Relaxed structures from a DFT study of Se on N's site at the inversion domain boundary of the type IDB* on (10-10) in InN (P63mc)

They can include metastable forms and reference structures, such as a clean host or a free molecule. Learned potentials proposed many of the starting structures, and made any amorphous part.

A guest at one site (In144N143Se, charge +1), relaxed in r2SCAN:
288
Lattice="10.6427 0 0 0 11.4441 0 0 0 36.9844" pbc="T T T"
N 7.095 3.548 0.949
In 0.001 5.713 0.94
In 3.547 5.713 0.94
In 7.095 5.715 0.932
N 3.549 9.266 0.944
N 7.095 9.267 0.932
N 10.641 9.266 0.944
In 0.004 11.435 0.925
In 3.543 11.435 0.925
In 7.095 11.435 0.891
N 0.004 3.544 0.954
N 3.544 3.544 0.954
N 5.331 0.691 1.92
N 8.859 0.691 1.92
In 1.774 8.57 1.947
In 5.327 8.566 1.944
In 8.864 8.566 1.944
N 1.774 0.676 1.966
In 1.774 2.844 1.968
In 5.321 2.859 1.961
In 8.869 2.859 1.961
N 1.774 6.4 1.975
N 5.324 6.398 1.97
N 8.867 6.398 1.97
In 5.358 11.434 3.934
In 8.833 11.434 3.934
N 1.774 3.517 4.034
N 5.32 3.53 4.028
N 8.87 3.53 4.028
In 1.774 5.686 4.007
In 5.334 5.699 4.009
In 8.856 5.699 4.009
N 1.774 9.259 4.009
N 5.329 9.265 4
N 8.861 9.265 4
In 1.774 11.426 4.002
N 3.585 0.684 4.968
N 7.095 0.669 5.037
N 10.606 0.684 4.968
In 7.095 2.841 5.038
N 3.551 6.375 5.025
N 10.64 6.375 5.025
In 3.554 8.527 4.974
In 10.636 8.527 4.974
In 7.095 8.568 5.026
In 0.001 2.858 5.059
In 3.547 2.858 5.059
N 7.095 6.4 5.055
In 3.868 11.297 6.895
In 10.323 11.297 6.895
N 3.589 9.182 7.044
N 10.602 9.182 7.044
In 7.095 0.01 7.106
N 7.095 3.543 7.093
N 3.553 3.603 7.108
N 10.637 3.603 7.108
In 7.095 5.705 7.106
In 3.572 5.777 7.094
In 10.618 5.777 7.094
N 7.095 9.287 7.079
N 5.358 0.699 8.12
N 8.832 0.699 8.12
In 5.317 2.91 8.111
In 8.873 2.91 8.111
N 1.774 6.384 8.114
N 5.341 6.38 8.131
N 8.85 6.38 8.131
In 1.774 8.629 8.081
In 5.352 8.57 8.106
In 8.838 8.569 8.106
Se 1.774 0.527 8.157
In 1.774 3.203 8.207
N 1.774 8.624 10.245
In 5.316 0.685 10.292
In 8.875 0.686 10.292
N 5.314 2.888 10.27
N 8.877 2.888 10.27
N 1.774 2.986 10.348
In 1.774 6.425 10.289
In 5.329 6.412 10.296
In 8.861 6.411 10.296
N 5.32 8.624 10.263
N 8.87 8.624 10.263
In 1.774 0.84 10.701
N 7.095 0.018 11.286
In 3.592 3.617 11.322
In 7.095 3.559 11.27
In 10.598 3.617 11.322
N 7.095 5.724 11.291
N 3.551 5.766 11.295
N 10.639 5.766 11.295
In 0.005 9.294 11.265
In 3.542 9.294 11.265
In 7.095 9.296 11.269
N 3.592 0.02 11.381
N 10.599 0.02 11.381
In 7.095 0.717 13.348
N 7.095 2.885 13.326
In 7.095 6.437 13.344
N 0.001 8.619 13.322
N 3.547 8.619 13.322
N 7.095 8.604 13.317
In 3.589 0.719 13.438
In 10.601 0.719 13.438
N 3.553 2.886 13.35
N 10.637 2.886 13.35
In 0 6.455 13.357
In 3.548 6.455 13.357
N 1.774 0.029 14.375
N 5.355 0.01 14.397
N 8.835 0.01 14.398
In 1.774 3.58 14.372
In 5.332 3.579 14.375
In 8.858 3.579 14.375
N 1.774 5.748 14.355
N 5.322 5.747 14.356
N 8.868 5.747 14.356
In 1.774 9.3 14.359
In 5.327 9.286 14.36
In 8.863 9.286 14.36
In 1.774 0.711 16.436
In 5.334 0.709 16.444
In 8.856 0.709 16.444
N 1.774 2.88 16.408
N 5.325 2.878 16.411
N 8.865 2.878 16.411
In 1.774 6.433 16.414
In 5.322 6.43 16.416
In 8.868 6.43 16.416
N 1.774 8.603 16.398
N 5.322 8.598 16.401
N 8.868 8.598 16.401
N 3.55 0.014 17.434
N 10.64 0.014 17.434
In -0.001 3.568 17.436
In 3.548 3.568 17.436
In 7.095 3.57 17.444
N 0 5.737 17.424
N 3.547 5.737 17.424
N 7.095 5.737 17.427
In -0.001 9.288 17.43
In 3.548 9.288 17.43
In 7.095 9.284 17.435
N 7.095 0.008 17.456
In 0 0.701 19.488
In 3.548 0.701 19.488
In 7.095 0.702 19.501
N 0 2.871 19.474
N 3.548 2.871 19.474
N 7.095 2.871 19.48
In 0 6.424 19.479
In 3.547 6.424 19.479
In 7.095 6.423 19.482
N 0 8.593 19.47
N 3.548 8.593 19.47
N 7.095 8.591 19.475
N 1.774 0.007 20.496
N 5.318 0.006 20.502
N 8.872 0.006 20.502
In 1.774 3.562 20.499
In 5.32 3.562 20.502
In 8.87 3.562 20.502
N 1.774 5.73 20.491
N 5.32 5.73 20.493
N 8.87 5.73 20.493
In 1.774 9.283 20.496
In 5.32 9.282 20.498
In 8.87 9.282 20.498
In 1.774 0.695 22.548
N 1.774 2.865 22.54
N 5.321 2.865 22.542
N 8.869 2.865 22.542
In 1.774 6.418 22.545
In 5.321 6.417 22.546
In 8.869 6.417 22.546
N 1.774 8.587 22.538
N 5.321 8.587 22.54
N 8.869 8.587 22.54
In 5.32 0.695 22.552
In 8.87 0.695 22.552
N 0.001 0.004 23.562
N 3.546 0.004 23.562
N 7.095 0.004 23.561
In 0.001 3.561 23.557
In 3.547 3.561 23.557
In 7.095 3.561 23.557
N 0 5.727 23.559
N 3.547 5.727 23.559
N 7.095 5.727 23.559
In 0 9.282 23.555
In 3.547 9.282 23.555
In 7.095 9.282 23.555
In 0 0.691 25.617
In 3.547 0.691 25.617
In 7.095 0.691 25.617
N 0 2.854 25.601
N 3.547 2.854 25.601
N 7.095 2.854 25.601
In 0 6.413 25.615
In 3.547 6.413 25.615
In 7.095 6.413 25.615
N 0 8.576 25.599
N 3.548 8.576 25.599
N 7.095 8.576 25.599
N 1.774 0.013 26.6
N 5.321 0.013 26.6
N 8.869 0.013 26.6
In 1.774 3.53 26.597
In 5.321 3.53 26.597
In 8.869 3.53 26.597
N 1.774 5.736 26.6
N 5.321 5.736 26.601
N 8.869 5.736 26.601
In 1.774 9.252 26.595
In 5.321 9.252 26.595
In 8.869 9.252 26.595
In 1.774 0.033 28.756
In 5.321 0.033 28.757
In 8.869 0.033 28.757
N 1.774 3.55 28.757
N 5.321 3.55 28.757
N 8.869 3.55 28.757
In 1.774 5.756 28.758
In 5.321 5.756 28.759
In 8.869 5.756 28.759
N 1.774 9.271 28.754
N 5.321 9.271 28.755
N 8.869 9.271 28.755
In 0 2.873 29.74
In 3.547 2.873 29.74
In 7.095 2.873 29.74
In 0 8.594 29.737
In 3.547 8.594 29.737
In 7.095 8.594 29.738
N 0 0.71 29.752
N 3.547 0.71 29.752
N 7.095 0.71 29.754
N 0 6.431 29.757
N 3.547 6.431 29.757
N 7.095 6.431 29.757
In 0.001 0.001 31.793
In 3.546 0.001 31.793
In 7.095 0.002 31.796
N 0.001 3.558 31.798
N 3.547 3.558 31.798
N 7.095 3.558 31.799
In 0.001 5.723 31.799
In 3.547 5.723 31.799
In 7.095 5.723 31.8
N 0.001 9.28 31.795
N 3.547 9.28 31.795
N 7.095 9.28 31.796
N 1.774 0.697 32.811
N 5.319 0.698 32.807
N 8.871 0.698 32.807
In 1.774 2.867 32.811
In 5.32 2.867 32.81
In 8.87 2.867 32.81
N 1.774 6.418 32.819
N 5.321 6.418 32.817
N 8.869 6.418 32.817
In 1.774 8.588 32.807
In 5.32 8.588 32.805
In 8.87 8.588 32.805
In 1.774 -0.001 34.849
In 5.316 0 34.844
In 8.874 0 34.844
N 1.774 3.553 34.866
N 5.319 3.553 34.866
N 8.871 3.553 34.866
In 1.774 5.721 34.859
In 5.319 5.721 34.856
In 8.871 5.721 34.856
N 1.774 9.274 34.862
N 5.319 9.275 34.859
N 8.871 9.275 34.859
N 0.002 0.69 35.876
N 3.546 0.69 35.876
N 7.095 0.695 35.852
In 0.001 2.86 35.879
In 3.547 2.86 35.879
In 7.095 2.863 35.874
N 0 6.411 35.887
N 3.547 6.411 35.887
N 7.095 6.41 35.88
In 0 8.58 35.871
In 3.548 8.58 35.871
In 7.095 8.578 35.862

A guest at one site (In144N143Se, charge +1), relaxed in r2SCAN:
288
Lattice="10.6427 0 0 0 11.4441 0 0 0 36.9844" pbc="T T T"
In 0 0.016 0.937
In 3.554 0.013 0.93
In 7.089 0.013 0.93
N 0 3.568 0.928
N 3.577 3.579 0.91
N 7.066 3.579 0.91
In 0 5.74 0.933
In 3.556 5.747 0.933
In 7.088 5.747 0.933
N 3.553 9.29 0.944
N 7.091 9.29 0.944
N 0 9.291 0.95
In 1.808 2.882 1.882
In 8.835 2.882 1.882
In 1.779 8.592 1.949
In 8.864 8.592 1.949
N 1.779 0.713 1.961
N 5.322 0.705 1.975
N 8.864 0.713 1.961
In 5.322 2.876 1.957
N 1.776 6.424 1.963
N 5.322 6.432 1.979
N 8.867 6.424 1.963
In 5.322 8.602 1.968
N 1.81 3.576 3.941
N 8.833 3.576 3.941
In 5.322 0.017 4.017
N 5.322 3.565 4.017
In 5.322 5.735 4.018
In 1.769 5.755 4.01
In 8.874 5.755 4.01
N 1.804 9.288 4.003
N 5.322 9.289 4.027
N 8.839 9.288 4.003
In 1.815 11.44 3.992
In 8.828 11.44 3.992
In 0 2.736 4.664
N 0 0.628 5.013
In 3.546 2.877 5.025
In 7.097 2.877 5.025
N 0 6.521 4.994
In 3.555 8.581 5.042
In 7.088 8.581 5.042
In 0 8.693 4.996
N 3.55 0.714 5.056
N 7.093 0.714 5.056
N 3.544 6.413 5.05
N 7.099 6.413 5.05
In 3.583 0.001 7.098
In 7.06 0.001 7.098
In 0 0.052 7.115
Se 0 3.628 7.087
N 3.583 3.594 7.081
N 7.059 3.594 7.081
In 3.537 5.766 7.113
In 7.105 5.766 7.113
In 0 6.212 7.104
N 0 9.303 7.102
N 3.576 9.298 7.088
N 7.066 9.298 7.088
N 5.321 0.723 8.121
In 5.321 2.928 8.119
N 5.321 6.395 8.116
N 1.819 6.534 8.123
N 8.824 6.534 8.123
In 5.321 8.599 8.12
N 1.805 0.601 8.163
N 8.837 0.601 8.163
In 1.811 8.743 8.156
In 8.832 8.743 8.156
In 2.069 2.763 8.279
In 8.574 2.763 8.279
In 5.321 0.678 10.291
N 5.321 2.89 10.28
In 1.778 6.427 10.284
In 5.321 6.372 10.284
In 8.864 6.427 10.284
N 1.779 8.638 10.306
N 5.321 8.577 10.276
N 8.863 8.638 10.306
In 1.775 0.582 10.351
In 8.867 0.582 10.351
N 1.808 2.8 10.372
N 8.834 2.8 10.372
In 0 3.54 11.271
In 3.566 3.551 11.338
In 7.076 3.551 11.338
N 0 5.71 11.257
N 3.539 5.714 11.283
N 7.103 5.714 11.283
In 0 9.251 11.324
In 3.572 9.26 11.306
In 7.07 9.26 11.306
N 0 11.408 11.335
N 3.577 11.421 11.313
N 7.065 11.421 11.313
N -0.001 2.865 13.327
In -0.001 6.39 13.339
In 3.547 6.409 13.35
In 7.094 6.409 13.35
N 3.551 8.573 13.347
N 7.091 8.573 13.347
In 0 0.699 13.376
In 3.555 0.685 13.367
In 7.086 0.685 13.367
N 3.558 2.851 13.367
N 7.084 2.851 13.367
N 0 8.555 13.356
In 1.771 3.541 14.37
In 5.321 3.546 14.398
In 8.87 3.541 14.37
N 1.774 5.709 14.351
N 5.321 5.714 14.356
N 8.868 5.709 14.351
In 1.774 9.261 14.37
In 5.321 9.261 14.38
In 8.868 9.261 14.37
N 1.775 11.433 14.363
N 5.321 11.429 14.377
N 8.866 11.433 14.363
In 1.775 0.68 16.42
In 5.321 0.681 16.428
In 8.867 0.68 16.42
N 1.772 2.849 16.408
N 5.321 2.849 16.429
N 8.87 2.849 16.408
In 1.772 6.403 16.409
In 5.321 6.404 16.415
In 8.869 6.403 16.409
N 1.774 8.572 16.409
N 5.321 8.571 16.416
N 8.868 8.572 16.409
In -0.001 3.542 17.435
In 3.542 3.543 17.44
In 7.099 3.543 17.44
N -0.001 5.711 17.422
N 3.545 5.711 17.423
N 7.097 5.711 17.423
In -0.001 9.263 17.434
In 3.546 9.263 17.438
In 7.096 9.263 17.438
N -0.001 11.432 17.428
N 3.545 11.432 17.433
N 7.096 11.432 17.433
In -0.001 0.681 19.48
In 3.546 0.682 19.484
In 7.095 0.682 19.484
N -0.001 2.851 19.475
N 3.545 2.851 19.479
N 7.096 2.851 19.479
In -0.001 6.404 19.475
In 3.546 6.404 19.477
In 7.095 6.404 19.476
N -0.001 8.573 19.474
N 3.546 8.572 19.477
N 7.095 8.572 19.477
In 1.772 3.545 20.499
In 5.321 3.545 20.497
In 8.87 3.545 20.499
N 1.772 5.713 20.49
N 5.321 5.713 20.49
N 8.869 5.713 20.49
In 1.772 9.266 20.497
In 5.321 9.266 20.498
In 8.869 9.266 20.497
N 1.772 11.435 20.495
N 5.321 11.435 20.495
N 8.87 11.435 20.495
In 1.773 0.684 22.544
In 5.321 0.684 22.544
In 8.869 0.684 22.544
N 1.773 2.854 22.541
N 5.321 2.854 22.54
N 8.869 2.854 22.541
In 1.773 6.407 22.541
In 5.321 6.406 22.541
In 8.869 6.407 22.541
N 1.773 8.576 22.541
N 5.321 8.576 22.541
N 8.869 8.576 22.541
In -0.001 3.553 23.553
In 3.547 3.553 23.552
In 7.095 3.553 23.552
N -0.001 5.718 23.556
N 3.547 5.718 23.556
N 7.095 5.718 23.556
In -0.001 9.274 23.554
In 3.547 9.274 23.553
In 7.095 9.274 23.553
N -0.001 11.44 23.559
N 3.547 11.44 23.558
N 7.095 11.44 23.558
In 0 0.688 25.612
In 3.547 0.688 25.612
In 7.095 0.688 25.612
N 0 2.851 25.599
N 3.547 2.851 25.599
N 7.095 2.851 25.599
In 0 6.411 25.609
In 3.547 6.411 25.609
In 7.095 6.411 25.609
N 0 8.573 25.6
N 3.547 8.573 25.6
N 7.095 8.573 25.6
N 1.773 0.013 26.598
N 5.321 0.013 26.597
N 8.869 0.013 26.598
In 1.773 3.53 26.592
In 5.321 3.53 26.591
In 8.869 3.53 26.592
N 1.773 5.736 26.595
N 5.321 5.736 26.595
N 8.869 5.736 26.595
In 1.773 9.251 26.594
In 5.321 9.251 26.594
In 8.869 9.251 26.594
In 1.773 0.038 28.754
In 5.321 0.038 28.754
In 8.869 0.038 28.754
N 1.772 3.556 28.751
N 5.321 3.555 28.751
N 8.87 3.556 28.751
In 1.773 5.761 28.752
In 5.321 5.761 28.752
In 8.869 5.761 28.752
N 1.773 9.277 28.755
N 5.321 9.277 28.755
N 8.869 9.277 28.755
In 0 2.879 29.734
In 3.546 2.879 29.73
In 7.096 2.879 29.73
N 7.095 6.438 29.75
In 0 8.601 29.738
In 3.547 8.601 29.736
In 7.096 8.601 29.736
N 0 0.716 29.753
N 3.547 0.716 29.751
N 7.095 0.716 29.751
N 0 6.438 29.752
N 3.547 6.438 29.75
In 0 0.012 31.796
In 3.546 0.012 31.794
In 7.097 0.012 31.794
N 0 3.57 31.791
N 3.545 3.57 31.786
N 7.098 3.57 31.786
In 0 5.736 31.795
In 3.547 5.736 31.793
In 7.096 5.736 31.793
N 0 9.291 31.796
N 3.546 9.291 31.795
N 7.097 9.291 31.795
N 1.774 0.71 32.814
N 5.321 0.71 32.808
N 8.869 0.71 32.814
In 1.774 2.88 32.799
In 5.321 2.879 32.788
In 8.869 2.88 32.799
N 1.774 6.432 32.813
N 5.321 6.434 32.808
N 8.869 6.432 32.813
In 1.774 8.602 32.808
In 5.321 8.602 32.803
In 8.869 8.602 32.808
In 5.322 0.015 34.847
N 5.322 3.575 34.835
In 5.322 5.743 34.847
In 1.774 0.017 34.854
In 8.869 0.017 34.854
N 1.776 3.572 34.853
N 8.867 3.572 34.853
In 1.775 5.741 34.854
In 8.868 5.741 34.854
N 1.774 9.293 34.863
N 5.322 9.293 34.857
N 8.869 9.293 34.863
In 3.558 2.879 35.847
In 7.085 2.879 35.847
N 0 0.708 35.883
N 3.55 0.709 35.878
N 7.093 0.709 35.878
In 0 2.878 35.855
N 0 6.433 35.88
N 3.55 6.434 35.878
N 7.093 6.434 35.878
In 0 8.602 35.875
In 3.55 8.602 35.871
In 7.093 8.602 35.871

A guest at one site (In144N143Se, charge +1), relaxed in r2SCAN:
288
Lattice="10.6427 0 0 0 11.4441 0 0 0 36.9844" pbc="T T T"
In 0 0.004 0.93
In 3.58 0.003 0.869
In 7.062 0.003 0.87
N 3.551 3.547 0.944
N 7.091 3.547 0.944
In 0 5.706 0.932
In 3.559 5.715 0.931
In 7.083 5.715 0.931
N 0 9.283 0.942
N 3.555 9.279 0.936
N 7.087 9.279 0.936
N 0 3.535 0.956
N 1.81 0.697 1.909
N 8.833 0.697 1.909
N 1.776 6.407 1.945
N 8.866 6.407 1.945
In 1.776 8.559 1.918
In 8.865 8.559 1.919
N 5.321 0.685 1.965
In 1.78 2.874 1.973
In 5.321 2.859 1.966
In 8.862 2.874 1.973
N 5.321 6.41 1.982
In 5.321 8.581 1.965
In 2.052 11.312 3.847
In 8.59 11.312 3.847
In 5.321 0.009 4.019
N 5.321 3.536 4.025
N 1.814 3.639 4.003
N 8.828 3.639 4.003
In 5.321 5.703 4.022
In 1.81 5.814 4.007
In 8.832 5.814 4.007
N 1.804 9.191 4.003
N 8.838 9.192 4.003
N 5.321 9.282 4.019
In 3.54 2.871 5.049
In 7.102 2.871 5.049
Se 0 0.714 5.117
N 3.581 0.698 5.067
N 7.061 0.698 5.067
In 0 3.301 5.058
N 0 6.409 5.07
N 3.573 6.402 5.08
N 7.069 6.402 5.08
In 0 8.608 5.059
In 3.581 8.553 5.069
In 7.061 8.553 5.069
In 3.545 0.006 7.132
In 7.097 0.006 7.132
N 3.541 3.539 7.105
N 7.101 3.539 7.105
In 3.558 5.706 7.135
In 7.084 5.706 7.135
N 3.551 9.289 7.1
N 7.091 9.289 7.1
N 0 3.642 7.165
In 0 5.809 7.183
N 0 9.199 7.156
In 0 11.298 7.559
N 5.321 0.673 8.121
In 1.768 2.898 8.136
In 5.321 2.877 8.115
In 8.874 2.898 8.136
N 1.805 6.389 8.148
N 5.321 6.405 8.123
N 8.837 6.389 8.148
In 1.818 8.574 8.138
In 5.321 8.616 8.122
In 8.824 8.574 8.138
N 1.819 0.682 8.21
N 8.823 0.682 8.21
In 5.321 0.672 10.294
N 1.776 2.908 10.291
N 5.321 2.879 10.27
N 8.867 2.908 10.291
In 1.78 6.392 10.318
In 5.321 6.402 10.292
In 8.862 6.392 10.318
N 1.778 8.602 10.288
N 5.321 8.609 10.273
N 8.864 8.602 10.288
In 1.806 0.714 10.376
In 8.836 0.714 10.376
N 0 0.007 11.291
In 0 3.57 11.293
In 3.56 3.565 11.286
In 7.082 3.565 11.286
N 0 5.73 11.298
N 3.558 5.726 11.298
N 7.084 5.726 11.298
In 0 9.282 11.279
In 3.551 9.278 11.287
In 7.091 9.278 11.287
N 3.57 11.44 11.321
N 7.072 11.44 11.321
N 0 2.868 13.334
N 3.55 2.871 13.332
N 7.092 2.871 13.332
N 0 8.598 13.327
N 3.55 8.591 13.334
N 7.093 8.591 13.334
In 0 0.701 13.359
In 3.558 0.705 13.371
In 7.084 0.705 13.371
In 0 6.432 13.354
In 3.551 6.426 13.354
In 7.092 6.426 13.354
N 1.776 0.006 14.358
N 5.321 0.002 14.378
N 8.867 0.006 14.358
In 1.775 3.559 14.358
In 5.321 3.56 14.365
In 8.868 3.559 14.358
N 1.774 5.729 14.353
N 5.321 5.728 14.361
N 8.869 5.729 14.353
In 1.775 9.28 14.358
In 5.321 9.278 14.365
In 8.868 9.28 14.358
In 1.774 0.697 16.412
In 5.322 0.697 16.425
In 8.869 0.697 16.412
N 1.774 2.866 16.399
N 5.322 2.866 16.404
N 8.869 2.866 16.399
In 1.774 6.419 16.408
In 5.321 6.418 16.414
In 8.869 6.419 16.408
N 1.774 8.588 16.398
N 5.321 8.586 16.405
N 8.869 8.588 16.398
N 0 0.003 17.422
N 3.545 0.002 17.427
N 7.098 0.002 17.427
In 0 3.556 17.424
In 3.547 3.557 17.427
In 7.096 3.557 17.427
N 0 5.725 17.42
N 3.546 5.725 17.422
N 7.097 5.725 17.422
In 0 9.278 17.424
In 3.546 9.277 17.427
In 7.097 9.277 17.427
In 0 0.694 19.472
In 3.547 0.694 19.476
In 7.097 0.694 19.476
N 0 2.863 19.466
N 3.547 2.863 19.468
N 7.096 2.863 19.469
In 0 6.416 19.47
In 3.547 6.416 19.473
In 7.096 6.416 19.473
N 0 8.585 19.466
N 3.547 8.585 19.468
N 7.096 8.585 19.468
N 1.773 0.001 20.488
N 5.322 0.002 20.488
N 8.871 0.001 20.488
In 1.773 3.555 20.489
In 5.322 3.555 20.489
In 8.87 3.555 20.489
N 1.773 5.724 20.487
N 5.322 5.724 20.487
N 8.87 5.724 20.487
In 1.773 9.277 20.489
In 5.322 9.277 20.488
In 8.87 9.277 20.489
In 1.774 0.693 22.536
In 5.322 0.693 22.536
In 8.869 0.693 22.536
N 1.774 2.862 22.534
N 5.322 2.862 22.534
N 8.869 2.862 22.534
In 1.774 6.415 22.536
In 5.322 6.415 22.536
In 8.869 6.415 22.536
N 1.774 8.584 22.533
N 5.322 8.584 22.533
N 8.869 8.584 22.533
In 0 3.56 23.545
In 3.548 3.56 23.546
In 7.095 3.56 23.546
In 0 9.282 23.545
In 3.548 9.282 23.545
In 7.095 9.282 23.545
N 0 0.003 23.551
N 3.548 0.003 23.552
N 7.095 0.003 23.552
N 0 5.725 23.552
N 3.548 5.725 23.552
N 7.095 5.725 23.552
In 0 0.693 25.603
In 3.548 0.693 25.604
In 7.095 0.693 25.604
N 0 2.856 25.594
N 3.548 2.856 25.594
N 7.095 2.856 25.594
In 0 6.415 25.604
In 3.548 6.415 25.605
In 7.095 6.415 25.605
N 0 8.577 25.592
N 3.548 8.578 25.593
N 7.095 8.578 25.593
N 1.774 0.016 26.589
N 5.322 0.017 26.59
N 8.869 0.016 26.589
In 1.774 3.534 26.587
In 5.322 3.534 26.587
In 8.869 3.534 26.587
N 1.774 5.74 26.593
N 5.322 5.739 26.594
N 8.869 5.74 26.593
In 1.774 9.255 26.585
In 5.322 9.255 26.586
In 8.869 9.255 26.585
In 1.772 0.04 28.743
In 5.321 0.04 28.745
In 8.87 0.04 28.743
N 1.773 3.556 28.749
N 8.87 3.556 28.749
In 1.773 5.762 28.748
In 5.321 5.761 28.749
In 8.87 5.762 28.748
N 1.773 9.278 28.748
N 5.321 9.278 28.748
N 8.87 9.278 28.748
N 5.321 3.556 28.75
N 0 0.716 29.745
N 3.546 0.716 29.741
N 7.097 0.716 29.741
In 0 2.879 29.731
In 3.547 2.879 29.729
In 7.096 2.879 29.729
N 3.547 6.437 29.749
N 7.096 6.437 29.749
In 0 8.6 29.73
In 3.547 8.6 29.727
In 7.096 8.6 29.727
N 0 6.437 29.751
In 0 0.007 31.784
In 3.543 0.008 31.779
In 7.1 0.008 31.779
N 0 3.564 31.792
N 3.545 3.564 31.791
N 7.098 3.564 31.791
In 0 5.73 31.792
In 3.545 5.73 31.789
In 7.097 5.73 31.789
N 0 9.286 31.791
N 3.546 9.286 31.789
N 7.097 9.286 31.789
N 1.772 0.703 32.804
N 5.321 0.707 32.782
N 8.871 0.703 32.804
In 1.773 2.874 32.803
In 5.321 2.875 32.795
In 8.87 2.874 32.803
N 1.774 6.425 32.814
N 5.321 6.424 32.806
N 8.869 6.425 32.814
In 1.774 8.594 32.8
In 5.321 8.593 32.792
In 8.869 8.594 32.8
In 1.769 0.005 34.84
In 5.321 0.004 34.809
In 8.873 0.005 34.839
In 5.321 5.729 34.843
N 5.321 9.28 34.849
N 1.77 3.559 34.862
N 5.321 3.562 34.853
N 8.872 3.559 34.862
In 1.773 5.728 34.852
In 8.869 5.728 34.852
N 1.775 9.28 34.859
N 8.867 9.28 34.859
N 3.556 0.704 35.837
N 7.086 0.704 35.837
N 0 0.694 35.878
In 0 2.863 35.874
In 3.549 2.873 35.865
In 7.093 2.873 35.865
N 0 6.417 35.885
N 3.55 6.415 35.88
N 7.092 6.415 35.88
In 0 8.587 35.865
In 3.552 8.583 35.862
In 7.091 8.583 35.862
